Relaxed crystal structures

Ca16Al24Cr3SbO64 (I-4), relaxed in r2SCAN:
{"group": "I-4", "cell": {"a": 13.078, "c": 18.776}, "sites": [["Ca", "8g", 0.0118, 0.2809, 0.1346], ["Ca", "8g", 0.0161, 0.7769, 0.3868], ["Ca", "8g", 0.0166, 0.7519, 0.8779], ["Ca", "8g", 0.0216, 0.2768, 0.6408], ["Al", "8g", 0.1183, 0.364, 0.4974], ["Al", "8g", 0.1176, 0.8672, 0.7483], ["Al", "8g", 0.1192, 0.3706, 0.9962], ["Al", "8g", 0.1189, 0.8663, 0.2477], ["Al", "8g", 0.2446, 0.2516, 0.1243], ["Al", "8g", 0.2495, 0.2497, 0.3738], ["Cr", "2a", 0, 0, 0], ["Cr", "2b", 0, 0, 0.5], ["Cr", "2c", 0, 0.5, 0.25], ["Sb", "2d", 0, 0.5, 0.75], ["O", "8g", 0.0071, 0.6628, 0.5239], ["O", "8g", 0.0083, 0.1523, 0.2736], ["O", "8g", 0.0089, 0.6497, 0.0196], ["O", "8g", 0.01, 0.163, 0.7687], ["O", "8g", 0.0155, 0.8984, 0.95], ["O", "8g", 0.064, 0.4198, 0.1999], ["O", "8g", 0.0645, 0.9203, 0.4496], ["O", "8g", 0.0736, 0.5894, 0.8098], ["O", "8g", 0.1405, 0.2929, 0.4201], ["O", "8g", 0.141, 0.7895, 0.1734], ["O", "8g", 0.1419, 0.7896, 0.6745], ["O", "8g", 0.1434, 0.2942, 0.9217], ["O", "8g", 0.1549, 0.1797, 0.1703], ["O", "8g", 0.1571, 0.6768, 0.4222], ["O", "8g", 0.1664, 0.1807, 0.6732], ["O", "8g", 0.1673, 0.6858, 0.9264]]}

Ca16Al24Cr3NbO64 (I-4), relaxed in r2SCAN:
{"group": "I-4", "cell": {"a": 13.074, "c": 18.781}, "sites": [["Ca", "8g", 0.0118, 0.2811, 0.1346], ["Ca", "8g", 0.016, 0.7773, 0.3864], ["Ca", "8g", 0.0171, 0.7521, 0.8782], ["Ca", "8g", 0.022, 0.2773, 0.6412], ["Al", "8g", 0.1175, 0.867, 0.7484], ["Al", "8g", 0.1183, 0.364, 0.4973], ["Al", "8g", 0.1192, 0.3705, 0.9961], ["Al", "8g", 0.119, 0.8664, 0.2475], ["Al", "8g", 0.2446, 0.2519, 0.1241], ["Al", "8g", 0.2495, 0.2497, 0.3739], ["Cr", "2a", 0, 0, 0], ["Cr", "2b", 0, 0, 0.5], ["Cr", "2c", 0, 0.5, 0.25], ["Nb", "2d", 0, 0.5, 0.75], ["O", "8g", 0.0071, 0.6618, 0.5247], ["O", "8g", 0.0083, 0.1518, 0.2734], ["O", "8g", 0.009, 0.6501, 0.0196], ["O", "8g", 0.01, 0.1636, 0.7689], ["O", "8g", 0.0165, 0.8985, 0.9501], ["O", "8g", 0.0643, 0.42, 0.1999], ["O", "8g", 0.0641, 0.92, 0.4497], ["O", "8g", 0.073, 0.5886, 0.808], ["O", "8g", 0.1402, 0.2928, 0.42], ["O", "8g", 0.1409, 0.7892, 0.1734], ["O", "8g", 0.1417, 0.7895, 0.6745], ["O", "8g", 0.1433, 0.2939, 0.9217], ["O", "8g", 0.1551, 0.18, 0.1703], ["O", "8g", 0.1565, 0.6769, 0.4222], ["O", "8g", 0.1664, 0.1807, 0.6733], ["O", "8g", 0.1677, 0.6861, 0.9267]]}

Ca16Al24Cr3TeO64 (I-4), relaxed in r2SCAN:
{"group": "I-4", "cell": {"a": 13.063, "c": 18.796}, "sites": [["Ca", "8g", 0.0149, 0.2767, 0.1363], ["Ca", "8g", 0.016, 0.7769, 0.3873], ["Ca", "8g", 0.017, 0.7717, 0.8859], ["Ca", "8g", 0.018, 0.2699, 0.6347], ["Al", "8g", 0.1183, 0.8665, 0.7475], ["Al", "8g", 0.1183, 0.8667, 0.2474], ["Al", "8g", 0.1189, 0.3655, 0.4969], ["Al", "8g", 0.1185, 0.3678, 0.9972], ["Al", "8g", 0.2483, 0.2511, 0.1249], ["Al", "8g", 0.2496, 0.2503, 0.8746], ["Cr", "2a", 0, 0, 0], ["Cr", "2b", 0, 0, 0.5], ["Cr", "2c", 0, 0.5, 0.25], ["Te", "2d", 0, 0.5, 0.75], ["O", "8g", 0.0081, 0.6591, 0.5222], ["O", "8g", 0.0089, 0.1552, 0.2732], ["O", "8g", 0.009, 0.158, 0.772], ["O", "8g", 0.009, 0.6551, 0.0219], ["O", "8g", 0.0594, 0.9163, 0.9497], ["O", "8g", 0.0637, 0.4195, 0.1998], ["O", "8g", 0.0681, 0.9232, 0.4496], ["O", "8g", 0.0768, 0.4171, 0.6933], ["O", "8g", 0.1412, 0.2895, 0.422], ["O", "8g", 0.1412, 0.2906, 0.9228], ["O", "8g", 0.1406, 0.789, 0.6732], ["O", "8g", 0.1412, 0.7895, 0.1733], ["O", "8g", 0.1592, 0.1818, 0.1726], ["O", "8g", 0.1587, 0.68, 0.4225], ["O", "8g", 0.162, 0.18, 0.6725], ["O", "8g", 0.1636, 0.6833, 0.9245]]}

Ca4Al6CrO16 (I-4), relaxed in HSE06:
{"group": "I-4", "cell": {"a": 9.251, "c": 9.398}, "sites": [["Ca", "8g", 0.2093, 0.2611, 0.0238], ["Al", "2a", 0, 0, 0], ["Al", "2b", 0, 0, 0.5], ["Al", "8g", 0.0134, 0.2484, 0.7453], ["Cr", "2c", 0, 0.5, 0.25], ["O", "8g", -0.0205, 0.6419, 0.1503], ["O", "8g", 0.0234, 0.8418, 0.9046], ["O", "8g", 0.0673, 0.1492, 0.596], ["O", "8g", 0.1486, 0.6642, 0.7045]]}

Ca16Al24Cr3TaO64 (I-4), relaxed in r2SCAN:
{"group": "I-4", "cell": {"a": 13.074, "c": 18.783}, "sites": [["Ca", "8g", 0.0118, 0.2809, 0.1345], ["Ca", "8g", 0.0159, 0.7773, 0.3863], ["Ca", "8g", 0.0172, 0.7519, 0.8782], ["Ca", "8g", 0.0222, 0.2772, 0.6411], ["Al", "8g", 0.1175, 0.867, 0.7485], ["Al", "8g", 0.1184, 0.3639, 0.4973], ["Al", "8g", 0.1191, 0.3706, 0.9962], ["Al", "8g", 0.119, 0.8664, 0.2475], ["Al", "8g", 0.2445, 0.252, 0.1241], ["Al", "8g", 0.2495, 0.2497, 0.3739], ["Cr", "2a", 0, 0, 0], ["Cr", "2b", 0, 0, 0.5], ["Cr", "2c", 0, 0.5, 0.25], ["Ta", "2d", 0, 0.5, 0.75], ["O", "8g", 0.007, 0.6618, 0.5246], ["O", "8g", 0.0083, 0.1518, 0.2733], ["O", "8g", 0.009, 0.6502, 0.0196], ["O", "8g", 0.0101, 0.1636, 0.769], ["O", "8g", 0.0162, 0.8985, 0.95], ["O", "8g", 0.0641, 0.4199, 0.1999], ["O", "8g", 0.0642, 0.9201, 0.4497], ["O", "8g", 0.0732, 0.5885, 0.808], ["O", "8g", 0.1402, 0.2928, 0.42], ["O", "8g", 0.141, 0.7892, 0.1734], ["O", "8g", 0.1417, 0.7896, 0.6745], ["O", "8g", 0.1433, 0.294, 0.9217], ["O", "8g", 0.1551, 0.1799, 0.1703], ["O", "8g", 0.1564, 0.6768, 0.4222], ["O", "8g", 0.1665, 0.1807, 0.6733], ["O", "8g", 0.1679, 0.6862, 0.9268]]}

Ca16Al24Cr3WO64 (I-4), relaxed in r2SCAN:
{"group": "I-4", "cell": {"a": 13.067, "c": 18.804}, "sites": [["Ca", "8g", 0.0162, 0.224, 0.1127], ["Ca", "8g", 0.0155, 0.7239, 0.3629], ["Ca", "8g", 0.0168, 0.2238, 0.6124], ["Ca", "8g", 0.0166, 0.7328, 0.8675], ["Al", "8g", 0.1184, 0.1333, 0.2525], ["Al", "8g", 0.1185, 0.1332, 0.7524], ["Al", "8g", 0.1185, 0.6327, 0.5024], ["Al", "8g", 0.1192, 0.6338, 0.0033], ["Al", "8g", 0.2493, 0.7496, 0.375], ["Al", "8g", 0.2495, 0.7496, 0.6253], ["Cr", "2a", 0, 0, 0], ["Cr", "2b", 0, 0, 0.5], ["Cr", "2c", 0, 0.5, 0.25], ["W", "2d", 0, 0.5, 0.75], ["O", "8g", 0.0081, 0.3413, 0.979], ["O", "8g", 0.0087, 0.344, 0.4773], ["O", "8g", 0.0088, 0.8433, 0.2272], ["O", "8g", 0.0087, 0.8442, 0.7271], ["O", "8g", 0.0628, 0.5914, 0.8045], ["O", "8g", 0.0642, 0.58, 0.3003], ["O", "8g", 0.0653, 0.0791, 0.5503], ["O", "8g", 0.0683, 0.0765, 0.0505], ["O", "8g", 0.1415, 0.2102, 0.3268], ["O", "8g", 0.1408, 0.2099, 0.827], ["O", "8g", 0.1409, 0.7095, 0.577], ["O", "8g", 0.1415, 0.7107, 0.0778], ["O", "8g", 0.1596, 0.3193, 0.0776], ["O", "8g", 0.16, 0.8184, 0.3272], ["O", "8g", 0.1614, 0.8202, 0.8277], ["O", "8g", 0.1619, 0.3163, 0.5754]]}

Ca16Al24Cr3MoO64 (I-4), relaxed in r2SCAN:
{"group": "I-4", "cell": {"a": 13.064, "c": 18.803}, "sites": [["Ca", "8g", 0.0154, 0.2762, 0.137], ["Ca", "8g", 0.0161, 0.7763, 0.3872], ["Ca", "8g", 0.0167, 0.2686, 0.6334], ["Ca", "8g", 0.0167, 0.7757, 0.8874], ["Al", "8g", 0.1185, 0.8667, 0.2474], ["Al", "8g", 0.1185, 0.8668, 0.7476], ["Al", "8g", 0.1191, 0.3662, 0.4968], ["Al", "8g", 0.1186, 0.3674, 0.9975], ["Al", "8g", 0.2492, 0.2505, 0.1249], ["Al", "8g", 0.2496, 0.2504, 0.8747], ["Cr", "2a", 0, 0, 0], ["Cr", "2b", 0, 0, 0.5], ["Cr", "2c", 0, 0.5, 0.25], ["Mo", "2d", 0, 0.5, 0.75], ["O", "8g", 0.0081, 0.6583, 0.5215], ["O", "8g", 0.0087, 0.1563, 0.2728], ["O", "8g", 0.0087, 0.1564, 0.7728], ["O", "8g", 0.0087, 0.656, 0.0226], ["O", "8g", 0.0642, 0.42, 0.1998], ["O", "8g", 0.0649, 0.4109, 0.6958], ["O", "8g", 0.0647, 0.9204, 0.9497], ["O", "8g", 0.068, 0.9232, 0.4496], ["O", "8g", 0.1413, 0.2894, 0.4223], ["O", "8g", 0.1411, 0.2904, 0.923], ["O", "8g", 0.1414, 0.7897, 0.1732], ["O", "8g", 0.1409, 0.79, 0.673], ["O", "8g", 0.1594, 0.6808, 0.4225], ["O", "8g", 0.1598, 0.1817, 0.1727], ["O", "8g", 0.1613, 0.1801, 0.6724], ["O", "8g", 0.162, 0.6836, 0.9245]]}

Ca16Al24Cr3O60(SeO4) (I-4), relaxed in r2SCAN:
{"group": "I-4", "cell": {"a": 13.059, "c": 18.754}, "sites": [["Ca", "8g", 0.0158, 0.2237, 0.1122], ["Ca", "8g", 0.0156, 0.2244, 0.6135], ["Ca", "8g", 0.0156, 0.7233, 0.3626], ["Ca", "8g", 0.0159, 0.723, 0.8622], ["Al", "8g", 0.1185, 0.1331, 0.2524], ["Al", "8g", 0.1188, 0.1329, 0.7528], ["Al", "8g", 0.1187, 0.6331, 0.0024], ["Al", "8g", 0.1187, 0.6329, 0.5027], ["Al", "8g", 0.2498, 0.7501, 0.375], ["Al", "8g", 0.2499, 0.75, 0.625], ["Cr", "2a", 0, 0, 0], ["Cr", "2b", 0, 0, 0.5], ["Cr", "2c", 0, 0.5, 0.25], ["Se", "2d", 0, 0.5, 0.75], ["O", "8g", 0.0084, 0.3429, 0.977], ["O", "8g", 0.0084, 0.3442, 0.477], ["O", "8g", 0.0084, 0.8431, 0.2266], ["O", "8g", 0.0084, 0.844, 0.7274], ["O", "8g", 0.0638, 0.0804, 0.5504], ["O", "8g", 0.0657, 0.0789, 0.0504], ["O", "8g", 0.0658, 0.5788, 0.3004], ["O", "8g", 0.069, 0.5764, 0.8007], ["O", "8g", 0.1411, 0.2104, 0.3268], ["O", "8g", 0.141, 0.2109, 0.8269], ["O", "8g", 0.1409, 0.7102, 0.5771], ["O", "8g", 0.1414, 0.7106, 0.0767], ["O", "8g", 0.1594, 0.3181, 0.5776], ["O", "8g", 0.1594, 0.8177, 0.3271], ["O", "8g", 0.1598, 0.3178, 0.077], ["O", "8g", 0.1597, 0.8174, 0.8271]]}

Ca16Al24Cr3O60(SO4) (I-4), relaxed in r2SCAN:
{"group": "I-4", "cell": {"a": 13.057, "c": 18.729}, "sites": [["Ca", "8g", 0.0142, 0.2814, 0.639], ["Ca", "8g", 0.0148, 0.7797, 0.8877], ["Ca", "8g", 0.0162, 0.2763, 0.1383], ["Ca", "8g", 0.0155, 0.7753, 0.388], ["Al", "8g", 0.1187, 0.3665, 0.9977], ["Al", "8g", 0.1188, 0.3679, 0.4978], ["Al", "8g", 0.1187, 0.867, 0.2477], ["Al", "8g", 0.1191, 0.8676, 0.7471], ["Al", "8g", 0.2488, 0.2511, 0.6252], ["Al", "8g", 0.2499, 0.25, 0.8752], ["Cr", "2a", 0, 0, 0], ["Cr", "2b", 0, 0, 0.5], ["Cr", "2c", 0, 0.5, 0.25], ["S", "2d", 0, 0.5, 0.75], ["O", "8g", 0.0079, 0.1538, 0.7735], ["O", "8g", 0.0081, 0.1585, 0.2733], ["O", "8g", 0.008, 0.6569, 0.024], ["O", "8g", 0.0085, 0.6554, 0.5228], ["O", "8g", 0.0544, 0.4249, 0.7045], ["O", "8g", 0.0635, 0.9193, 0.4496], ["O", "8g", 0.0671, 0.4223, 0.1995], ["O", "8g", 0.0688, 0.9237, 0.9496], ["O", "8g", 0.1405, 0.2895, 0.9229], ["O", "8g", 0.1412, 0.7893, 0.6731], ["O", "8g", 0.1412, 0.7897, 0.1731], ["O", "8g", 0.1419, 0.2892, 0.4241], ["O", "8g", 0.1564, 0.6812, 0.9213], ["O", "8g", 0.1578, 0.1844, 0.6731], ["O", "8g", 0.1598, 0.1825, 0.1731], ["O", "8g", 0.1609, 0.6839, 0.4233]]}
